Relaxed surfaces of CuAsTe (Pnma)

Miller indices refer to the conventional cell with roughly a = 12.3 Å, b = 4.2 Å, c = 5.7 Å. A slab's termination, or an adsorbate's site, needn't be the most stable one. Unless it was free, the lattice is the bulk crystal's, which may come from another functional.

A (010) slab (12 As, 12 Cu and 12 Te atoms), relaxed in r2SCAN:
36
Lattice="5.6813 0 0 0 12.3423 0 0 0 24.8306" pbc="T T F"
Te 2.128 4.466 6.942
Te 0.712 10.637 6.942
As 2.352 0.268 7.299
As 0.489 6.439 7.299
Cu 1.255 2.269 7.766
Cu 1.586 8.44 7.766
Te 4.908 2.091 9.247
Cu 3.331 4.131 9.151
Te 3.614 8.263 9.247
Cu 5.191 10.302 9.151
As 4.882 5.938 9.262
As 3.64 12.109 9.262
As 2.155 0.216 11.402
Cu 0.645 2.024 11.354
Te 2.073 4.148 11.365
As 0.685 6.387 11.402
Cu 2.196 8.195 11.354
Te 0.768 10.319 11.365
As 4.996 5.955 13.429
As 3.526 12.127 13.429
Te 4.914 2.023 13.465
Cu 3.485 4.147 13.477
Te 3.608 8.194 13.465
Cu 5.037 10.318 13.477
As 2.041 0.233 15.568
Te 2.068 4.08 15.583
As 0.799 6.404 15.568
Te 0.773 10.251 15.583
Cu 0.49 2.041 15.679
Cu 2.351 8.212 15.679
Cu 4.096 3.902 17.064
Cu 4.426 10.073 17.064
As 5.193 5.903 17.532
As 3.329 12.074 17.532
Te 4.969 1.705 17.889
Te 3.553 7.876 17.889

A (010) slab with H added as an adsorbate (24 As, 24 Cu, 1 H and 24 Te atoms), relaxed in r2SCAN with the first 36 atoms held:
73
Lattice="11.3627 0 0 0 12.3423 0 0 0 24.8306" pbc="T T F"
Te 2.128 4.466 5.692
Te 7.81 4.466 5.692
Te 0.712 10.637 5.692
Te 6.394 10.637 5.692
As 2.352 0.268 6.049
As 8.033 0.268 6.049
As 0.489 6.439 6.049
As 6.17 6.439 6.049
Cu 1.255 2.269 6.516
Cu 6.936 2.269 6.516
Cu 1.586 8.44 6.516
Cu 7.267 8.44 6.516
Cu 3.331 4.131 7.901
Cu 9.012 4.131 7.901
Cu 5.191 10.302 7.901
Cu 10.873 10.302 7.901
Te 4.908 2.091 7.997
Te 10.59 2.091 7.997
As 4.882 5.938 8.012
As 10.563 5.938 8.012
Te 3.614 8.263 7.997
Te 9.295 8.263 7.997
As 3.64 12.109 8.012
As 9.321 12.109 8.012
Cu 0.645 2.024 10.104
Cu 6.326 2.024 10.104
Te 2.073 4.148 10.115
Te 7.754 4.148 10.115
Cu 2.196 8.195 10.104
Cu 7.877 8.195 10.104
Te 0.768 10.319 10.115
Te 6.449 10.319 10.115
As 2.155 0.216 10.152
As 7.837 0.216 10.152
As 0.685 6.387 10.152
As 6.367 6.387 10.152
Te 4.94 2.049 12.242
Te 10.571 2.041 12.194
Cu 3.497 4.156 12.218
Cu 9.145 4.168 12.235
As 5.002 5.968 12.185
As 10.673 5.959 12.172
Te 3.612 8.205 12.21
Te 9.294 8.186 12.205
Cu 5.046 10.317 12.237
Cu 10.708 10.318 12.219
As 3.552 12.145 12.185
As 9.205 12.134 12.191
As 1.945 0.28 14.168
As 7.749 0.257 14.315
Te 2.053 4.12 14.309
Te 7.746 4.099 14.349
As 0.786 6.434 14.304
As 6.478 6.419 14.337
Te 6.507 10.249 14.319
Te 0.77 10.258 14.32
Cu 0.444 2.111 14.415
Cu 2.362 8.223 14.425
Cu 8.047 8.201 14.416
Cu 6.179 2.052 14.484
Cu 9.783 3.904 15.816
Cu 4.49 10.032 15.791
Cu 10.111 10.09 15.811
Cu 4.014 4.003 15.86
As 3.46 12.103 16.062
As 5.194 5.947 16.314
As 10.871 5.913 16.268
As 9.016 12.089 16.278
Te 10.675 1.714 16.637
Te 9.244 7.892 16.627
Te 4.921 1.834 16.677
Te 3.538 7.921 16.653
H 2.347 12.271 17.079

A (010) slab with H added as an adsorbate (24 As, 24 Cu, 1 H and 24 Te atoms), relaxed in r2SCAN with the first 36 atoms held:
73
Lattice="11.3627 0 0 0 12.3423 0 0 0 24.8306" pbc="T T F"
Te 2.128 4.466 5.692
Te 7.81 4.466 5.692
Te 0.712 10.637 5.692
Te 6.394 10.637 5.692
As 2.352 0.268 6.049
As 8.033 0.268 6.049
As 0.489 6.439 6.049
As 6.17 6.439 6.049
Cu 1.255 2.269 6.516
Cu 6.936 2.269 6.516
Cu 1.586 8.44 6.516
Cu 7.267 8.44 6.516
Cu 3.331 4.131 7.901
Cu 9.012 4.131 7.901
Cu 5.191 10.302 7.901
Cu 10.873 10.302 7.901
Te 4.908 2.091 7.997
Te 10.59 2.091 7.997
As 4.882 5.938 8.012
As 10.563 5.938 8.012
Te 3.614 8.263 7.997
Te 9.295 8.263 7.997
As 3.64 12.109 8.012
As 9.321 12.109 8.012
Cu 0.645 2.024 10.104
Cu 6.326 2.024 10.104
Te 2.073 4.148 10.115
Te 7.754 4.148 10.115
Cu 2.196 8.195 10.104
Cu 7.877 8.195 10.104
Te 0.768 10.319 10.115
Te 6.449 10.319 10.115
As 2.155 0.216 10.152
As 7.837 0.216 10.152
As 0.685 6.387 10.152
As 6.367 6.387 10.152
Te 4.931 2.045 12.229
Te 10.568 2.062 12.179
Cu 3.497 4.158 12.209
Cu 9.134 4.173 12.242
As 10.684 5.947 12.168
As 5.014 5.952 12.19
Te 3.629 8.207 12.198
Te 9.309 8.173 12.2
Cu 10.702 10.32 12.208
As 3.539 12.147 12.2
As 9.222 12.152 12.186
Cu 5.07 10.324 12.312
As 1.942 0.301 14.19
As 7.779 0.316 14.31
Te 2.072 4.112 14.307
As 0.782 6.405 14.315
As 6.483 6.404 14.34
Te 6.71 10.247 14.285
Te 0.738 10.288 14.327
Cu 0.439 2.123 14.395
Te 7.746 4.084 14.367
Cu 8.131 8.117 14.439
Cu 2.278 8.217 14.366
Cu 6.151 2.059 14.469
Cu 4.349 9.551 14.738
H 4.111 11.191 15.589
Cu 9.808 3.925 15.814
Cu 4.022 3.919 15.868
Cu 10.111 10.111 15.869
As 5.141 5.917 16.277
As 10.926 5.906 16.315
As 9.029 12.132 16.292
As 3.129 12.191 16.296
Te 10.71 1.736 16.636
Te 3.591 7.955 16.551
Te 4.916 1.735 16.659
Te 9.284 7.885 16.668

A (010) slab with Cl added as an adsorbate (24 As, 1 Cl, 24 Cu and 24 Te atoms), relaxed in r2SCAN with the first 36 atoms held:
73
Lattice="11.3627 0 0 0 12.3423 0 0 0 24.8306" pbc="T T F"
Te 2.128 4.466 5.692
Te 7.81 4.466 5.692
Te 0.712 10.637 5.692
Te 6.394 10.637 5.692
As 2.352 0.268 6.049
As 8.033 0.268 6.049
As 0.489 6.439 6.049
As 6.17 6.439 6.049
Cu 1.255 2.269 6.516
Cu 6.936 2.269 6.516
Cu 1.586 8.44 6.516
Cu 7.267 8.44 6.516
Cu 3.331 4.131 7.901
Cu 9.012 4.131 7.901
Cu 5.191 10.302 7.901
Cu 10.873 10.302 7.901
Te 4.908 2.091 7.997
Te 10.59 2.091 7.997
As 4.882 5.938 8.012
As 10.563 5.938 8.012
Te 3.614 8.263 7.997
Te 9.295 8.263 7.997
As 3.64 12.109 8.012
As 9.321 12.109 8.012
Cu 0.645 2.024 10.104
Cu 6.326 2.024 10.104
Te 2.073 4.148 10.115
Te 7.754 4.148 10.115
Cu 2.196 8.195 10.104
Cu 7.877 8.195 10.104
Te 0.768 10.319 10.115
Te 6.449 10.319 10.115
As 2.155 0.216 10.152
As 7.837 0.216 10.152
As 0.685 6.387 10.152
As 6.367 6.387 10.152
Te 4.9 2.016 12.203
Te 10.6 2.04 12.215
Cu 3.482 4.151 12.225
Cu 9.171 4.157 12.221
As 4.986 5.967 12.187
As 10.668 5.98 12.2
Te 3.607 8.207 12.214
Te 9.277 8.219 12.236
Cu 5.047 10.328 12.233
Cu 10.716 10.329 12.225
As 3.524 12.129 12.176
As 9.215 12.144 12.181
As 0.861 6.433 14.241
As 2.054 0.265 14.318
As 7.742 0.252 14.322
Te 2.067 4.091 14.329
Te 7.668 4.085 14.271
As 6.446 6.444 14.298
Te 0.791 10.287 14.321
Te 6.485 10.272 14.325
Cu 0.477 2.048 14.438
Cu 6.15 2.013 14.41
Cu 2.371 8.252 14.447
Cu 8.047 8.216 14.474
Cu 9.613 3.802 15.793
Cu 4.477 10.141 15.814
Cu 10.175 10.152 15.847
Cu 4.056 3.953 15.857
As 10.636 5.864 16.12
As 5.176 5.949 16.265
As 3.337 12.11 16.284
As 9.011 12.108 16.304
Te 4.962 1.755 16.628
Te 3.594 7.962 16.64
Te 10.662 1.74 16.665
Te 9.249 7.999 16.699
Cl 0.724 5.755 17.786

A (010) slab with Cl added as an adsorbate (24 As, 1 Cl, 24 Cu and 24 Te atoms), relaxed in r2SCAN with the first 36 atoms held:
73
Lattice="11.3627 0 0 0 12.3423 0 0 0 24.8306" pbc="T T F"
Te 2.128 4.466 5.692
Te 7.81 4.466 5.692
Te 0.712 10.637 5.692
Te 6.394 10.637 5.692
As 2.352 0.268 6.049
As 8.033 0.268 6.049
As 0.489 6.439 6.049
As 6.17 6.439 6.049
Cu 1.255 2.269 6.516
Cu 6.936 2.269 6.516
Cu 1.586 8.44 6.516
Cu 7.267 8.44 6.516
Cu 3.331 4.131 7.901
Cu 9.012 4.131 7.901
Cu 5.191 10.302 7.901
Cu 10.873 10.302 7.901
Te 4.908 2.091 7.997
Te 10.59 2.091 7.997
As 4.882 5.938 8.012
As 10.563 5.938 8.012
Te 3.614 8.263 7.997
Te 9.295 8.263 7.997
As 3.64 12.109 8.012
As 9.321 12.109 8.012
Cu 0.645 2.024 10.104
Cu 6.326 2.024 10.104
Te 2.073 4.148 10.115
Te 7.754 4.148 10.115
Cu 2.196 8.195 10.104
Cu 7.877 8.195 10.104
Te 0.768 10.319 10.115
Te 6.449 10.319 10.115
As 2.155 0.216 10.152
As 7.837 0.216 10.152
As 0.685 6.387 10.152
As 6.367 6.387 10.152
Te 4.91 2.035 12.215
Te 10.616 2.014 12.236
Cu 9.166 4.134 12.229
Cu 3.474 4.156 12.237
As 4.995 5.962 12.184
As 10.653 5.959 12.171
Te 3.611 8.199 12.21
Te 9.286 8.214 12.218
Cu 5.016 10.325 12.187
Cu 10.738 10.325 12.238
As 3.53 12.136 12.178
As 9.217 12.13 12.177
As 7.73 0.251 14.313
Te 2.035 4.058 14.335
Te 7.746 4.117 14.335
As 0.753 6.371 14.317
As 6.476 6.444 14.316
Te 6.397 10.319 14.279
As 2.121 0.171 14.369
Cu 0.535 1.958 14.446
Cu 6.183 2.07 14.425
Cu 2.29 8.155 14.37
Cu 7.992 8.289 14.422
Te 0.777 10.232 14.365
Cu 4.089 3.929 15.777
Cu 10.08 10.056 15.806
Cu 9.729 3.898 15.858
As 10.786 5.935 16.268
As 5.13 5.969 16.259
As 3.535 11.992 16.272
As 8.99 12.06 16.294
Te 3.594 8.01 16.53
Cu 5.047 10.172 16.459
Te 4.992 1.746 16.645
Te 10.631 1.701 16.64
Te 9.137 7.898 16.659
Cl 6.597 10.242 17.992
